Relaxed surfaces of Sr3B2O6 (R-3c)

Miller indices refer to the conventional cell with roughly a = 9.0 Å, c = 12.6 Å. A slab's termination, or an adsorbate's site, needn't be the most stable one. Unless it was free, the lattice is the bulk crystal's, which may come from another functional.

A (10-14) slab (16 B, 48 O and 24 Sr atoms), relaxed in r2SCAN with the first 42 atoms held:
88
Lattice="9.0553 0 0 0 11.2598 0 0 0 27.0379" pbc="T T F"
O 0.761 3.935 11.509
O 8.294 9.565 11.509
Sr 2.922 2.557 11.641
Sr 6.134 8.187 11.641
O 5.153 1.292 11.729
O 3.903 6.922 11.729
O 7.669 2.929 11.911
O 1.386 8.559 11.911
B 0 2.862 11.955
B 0 8.492 11.955
O 3.141 0.068 12.218
B 4.528 0.135 12.173
O 5.914 5.698 12.218
B 4.528 5.765 12.173
O 0.625 1.705 12.4
O 8.43 7.335 12.4
Sr 7.449 0.44 12.487
Sr 1.606 6.07 12.487
O 3.767 4.692 12.619
O 5.289 10.322 12.619
Sr 5.843 3.487 13.519
Sr 3.212 9.117 13.519
O 3.767 2.282 14.418
O 5.289 7.912 14.418
Sr 1.606 0.904 14.551
O 0.625 5.269 14.638
Sr 7.449 6.534 14.551
O 8.43 10.899 14.638
O 5.914 1.277 14.82
O 3.141 6.907 14.82
B 4.528 1.21 14.865
B 4.528 6.84 14.865
O 7.669 4.045 15.127
B 0 4.112 15.083
B 0 9.742 15.083
O 1.386 9.675 15.127
O 3.903 0.052 15.309
O 5.153 5.682 15.309
Sr 2.922 4.418 15.396
Sr 6.134 10.048 15.396
O 0.761 3.04 15.529
O 8.294 8.67 15.529
Sr 3.26 1.129 7.892
O 5.34 0.03 8.487
O 3.566 5.429 8.675
O 8.441 2.911 8.832
O 0.672 8.65 8.927
Sr 7.468 9.745 8.861
Sr 1.483 4.211 8.988
B 4.404 4.408 9.025
B 4.593 10.238 9.039
O 3.213 10.303 8.982
O 3.792 3.092 9.144
O 1.366 1.617 9.159
B 9.031 1.734 9.202
O 5.72 4.479 9.303
B 0.039 7.494 9.352
O 7.723 7.437 9.461
Sr 3.012 7.675 9.489
O 5.2 9.136 9.565
O 8.295 0.652 9.667
Sr 6.236 2.134 9.653
O 0.799 6.374 9.713
Sr 7.625 5.219 10.52
Sr 1.328 10.672 10.556
Sr 7.727 1.932 16.482
Sr 1.43 7.386 16.517
O 8.256 6.23 17.325
O 0.76 0.692 17.371
Sr 2.82 10.47 17.385
O 3.856 3.468 17.473
Sr 6.043 4.93 17.549
O 1.332 5.167 17.577
B 9.016 5.11 17.686
O 3.335 8.125 17.735
B 0.024 10.87 17.836
O 5.264 9.512 17.894
O 7.689 10.987 17.879
B 4.463 2.366 17.999
B 4.652 8.196 18.013
Sr 7.573 8.393 18.05
O 5.842 2.301 18.056
O 8.383 3.955 18.111
Sr 1.587 2.859 18.177
O 0.614 9.693 18.206
O 5.489 7.176 18.363
O 3.715 1.315 18.551
Sr 5.795 0.216 19.146

A (01-15) slab (20 B, 60 O and 30 Sr atoms), relaxed in r2SCAN with the first 44 atoms held:
110
Lattice="9.0553 0 0 4.5277 13.7216 0 0 0 27.8374" pbc="T T F"
O 3.903 3.417 11.738
O 7.669 12.865 11.726
B 9.055 12.945 11.718
Sr 1.606 4.556 11.781
Sr 7.74 10.331 12.128
O 9.816 11.833 12.056
O 9.816 8.829 12.201
Sr 6.134 2.385 12.475
O 8.43 3.525 12.518
B 9.055 7.718 12.538
O 7.669 7.798 12.53
O 1.386 2.269 12.92
B 9.055 2.349 12.911
O 9.68 6.542 12.932
Sr 2.922 7.682 12.975
O 8.294 1.238 13.249
Sr 5.843 13.457 13.322
O 12.822 11.955 13.394
Sr 7.449 5.511 13.669
O 5.153 6.651 13.712
B 4.528 10.844 13.732
O 5.914 10.924 13.724
O 3.141 5.395 14.113
B 4.528 5.475 14.105
O 3.903 9.668 14.125
Sr 10.661 10.808 14.169
O 5.289 4.364 14.443
Sr 3.212 2.862 14.516
O 5.289 1.36 14.588
B 4.528 0.248 14.926
O 3.141 0.328 14.918
Sr 6.134 8.637 14.862
O 8.43 9.776 14.906
O 10.442 8.521 15.307
B 9.055 8.601 15.299
O 9.68 12.794 15.319
Sr 7.449 0.212 15.362
O 8.294 7.489 15.637
Sr 10.371 5.987 15.709
O 8.294 4.485 15.782
B 9.055 3.374 16.12
O 1.386 3.454 16.111
Sr 7.449 11.763 16.056
O 5.153 12.902 16.1
O 3.875 4.794 7.803
Sr 1.781 3.613 7.866
O 5.912 3.462 8.182
B 4.565 3.651 8.175
O 3.747 2.554 8.561
Sr 5.626 0.954 8.655
O 8.131 13.239 8.775
Sr 3.079 6.714 9.006
O 9.97 7.714 8.987
O 10.325 12.256 9.02
B 8.944 12.144 9.083
O 9.995 5.35 9.305
B 9.247 6.595 9.283
O 8.358 10.967 9.525
Sr 6.16 11.909 9.531
O 9.752 2.458 9.621
O 7.923 6.513 9.584
Sr 7.647 4.07 9.723
B 8.996 1.372 10.048
Sr 10.493 9.887 9.968
O 7.62 1.465 10.054
O 3.829 10.899 10.109
O 0.583 0.222 10.477
B 4.459 9.737 10.479
Sr 2.875 1.378 10.58
O 3.747 8.54 10.559
O 5.818 9.725 10.707
Sr 6.027 7.223 10.91
O 3.778 5.713 11.059
Sr 11.927 12.891 11.186
O 5.136 0.413 11.334
B 4.534 4.594 11.373
O 5.919 4.675 11.362
O 8.447 2.184 16.504
O 12.192 11.644 16.475
B 4.521 11.725 16.464
Sr 6.184 3.428 16.652
O 5.277 10.606 16.778
Sr 3.028 9.096 16.928
O 3.238 6.594 17.131
Sr 1.653 1.219 17.257
O 5.309 7.779 17.279
O 3.944 2.375 17.36
B 4.596 6.582 17.358
O 5.226 5.42 17.728
O 5.963 1.133 17.783
B 4.587 1.225 17.79
Sr 7.617 6.432 17.869
Sr 10.463 12.249 18.115
O 3.831 0.139 18.216
Sr 2.896 4.409 18.307
O 9.752 5.352 18.313
O 10.187 9.806 18.254
O 8.116 10.968 18.532
B 8.863 9.724 18.554
O 7.786 4.062 18.818
B 9.166 4.175 18.755
Sr 5.977 9.605 18.832
O 8.14 8.605 18.85
O 9.98 3.08 19.063
Sr 7.957 1.643 19.183
O 0.781 0.043 19.277
B 4.491 12.668 19.662
O 12.198 12.857 19.655
O 5.18 11.525 20.034
Sr 7.274 12.705 19.971
